Relaxed crystal structures

Ni2BiTe (P-6m2), relaxed in r2SCAN:
{"group": "P-6m2", "cell": {"a": 4.053, "c": 5.26}, "sites": [["Ni", "2g", 0, 0, 0.2572], ["Bi", "1c", "1/3", "2/3", 0], ["Te", "1f", "2/3", "1/3", 0.5]]}

Ni3In2Sb (P-6m2), relaxed in r2SCAN:
{"group": "P-6m2", "cell": {"a": 5.276, "c": 4.246}, "sites": [["Ni", "3j", 0.498, 0.502, 0], ["In", "1a", 0, 0, 0], ["Sb", "1d", "1/3", "2/3", 0.5], ["In", "1f", "2/3", "1/3", 0.5]]}

Ni3In2Ga (P-6m2), relaxed in r2SCAN:
{"group": "P-6m2", "cell": {"a": 5.177, "c": 4.119}, "sites": [["Ni", "3j", 0.4935, 0.5065, 0], ["In", "1a", 0, 0, 0], ["Ga", "1d", "1/3", "2/3", 0.5], ["In", "1f", "2/3", "1/3", 0.5]]}

Ni3In2Ge (P-6m2), relaxed in r2SCAN:
{"group": "P-6m2", "cell": {"a": 5.207, "c": 4.062}, "sites": [["Ni", "3j", 0.4924, 0.5076, 0], ["In", "1a", 0, 0, 0], ["Ge", "1d", "1/3", "2/3", 0.5], ["In", "1f", "2/3", "1/3", 0.5]]}

Ni3ZnGaGe (P-6m2), relaxed in r2SCAN:
{"group": "P-6m2", "cell": {"a": 4.906, "c": 3.966}, "sites": [["Ni", "3j", 0.499, 0.501, 0], ["Ga", "1a", 0, 0, 0], ["Ge", "1d", "1/3", "2/3", 0.5], ["Zn", "1f", "2/3", "1/3", 0.5]]}

Ni3ZnGaSi (P-6m2), relaxed in r2SCAN:
{"group": "P-6m2", "cell": {"a": 4.893, "c": 3.861}, "sites": [["Ni", "3j", 0.4968, 0.5032, 0], ["Ga", "1a", 0, 0, 0], ["Si", "1d", "1/3", "2/3", 0.5], ["Zn", "1f", "2/3", "1/3", 0.5]]}

Ni3ZnGaGe (P-6m2), no spin, relaxed in r2SCAN:
{"group": "P-6m2", "cell": {"a": 4.844, "c": 4.082}, "sites": [["Ni", "3j", 0.4998, 0.5002, 0], ["Ge", "1a", 0, 0, 0], ["Ga", "1d", "1/3", "2/3", 0.5], ["Zn", "1f", "2/3", "1/3", 0.5]]}

Ni3ZnAlGe (P-6m2), no spin, relaxed in r2SCAN:
{"group": "P-6m2", "cell": {"a": 4.899, "c": 3.96}, "sites": [["Ni", "3j", 0.4991, 0.5009, 0], ["Al", "1a", 0, 0, 0], ["Ge", "1d", "1/3", "2/3", 0.5], ["Zn", "1f", "2/3", "1/3", 0.5]]}

Ni3ZnInGe (P-6m2), no spin, relaxed in r2SCAN:
{"group": "P-6m2", "cell": {"a": 5.118, "c": 3.883}, "sites": [["Ni", "3j", 0.4982, 0.5018, 0], ["In", "1a", 0, 0, 0], ["Ge", "1d", "1/3", "2/3", 0.5], ["Zn", "1f", "2/3", "1/3", 0.5]]}

Ni3ZnGaSn (P-6m2), relaxed in r2SCAN:
{"group": "P-6m2", "cell": {"a": 4.954, "c": 4.206}, "sites": [["Ni", "3j", 0.5034, 0.4966, 0], ["Ga", "1a", 0, 0, 0], ["Sn", "1d", "1/3", "2/3", 0.5], ["Zn", "1f", "2/3", "1/3", 0.5]]}
